Relaxed structures: TlInAl2Po4

The In and Tl atoms of TlInAl2Po4 were arranged in different patterns on the sites that they share. All patterns used one cell of 16 atoms with 4 of these sites, and the atoms and the lattice relaxed.

TlInAl2Po4 (I422), relaxed in HSE06 (VASP):
{"group": "I422", "cell": {"a": 8.758, "c": 6.947}, "sites": [["Al", "4c", 0, 0.5, 0], ["In", "2b", 0, 0, 0.5], ["Po", "8j", 0.1712, 0.3288, 0.75], ["Tl", "2a", 0, 0, 0]]}

TlInAl2Po4 (P4/nbm), relaxed in PBEsol (VASP):
{"group": "P4/nbm", "origin": 2, "cell": {"a": 8.521, "c": 6.867}, "sites": [["Al", "2c", 0.25, 0.75, 0], ["Al", "2d", 0.25, 0.75, 0.5], ["In", "2a", 0.25, 0.25, 0], ["Po", "8m", 0.0714, 0.5714, 0.2487], ["Tl", "2b", 0.25, 0.25, 0.5]]}

TlInAl2Po4 (P4/nbm), relaxed in r2SCAN (VASP):
{"group": "P4/nbm", "origin": 2, "cell": {"a": 8.794, "c": 6.958}, "sites": [["Al", "2c", 0.25, 0.75, 0], ["Al", "2d", 0.25, 0.75, 0.5], ["In", "2a", 0.25, 0.25, 0], ["Po", "8m", 0.0792, 0.5792, 0.2491], ["Tl", "2b", 0.25, 0.25, 0.5]]}

TlInAl2Po4 (P4/mcc), relaxed in PBEsol (VASP):
{"group": "P4/mcc", "cell": {"a": 8.519, "c": 6.868}, "sites": [["Al", "4f", 0, 0.5, 0.25], ["In", "2a", 0, 0, 0.25], ["Po", "8m", 0.177, 0.3198, 0.5], ["Tl", "2c", 0.5, 0.5, 0.25]]}

TlInAl2Po4 (P4/mcc), relaxed in r2SCAN (VASP):
{"group": "P4/mcc", "cell": {"a": 8.797, "c": 6.954}, "sites": [["Al", "4f", 0, 0.5, 0.25], ["In", "2a", 0, 0, 0.25], ["Po", "8m", 0.1697, 0.328, 0.5], ["Tl", "2c", 0.5, 0.5, 0.25]]}
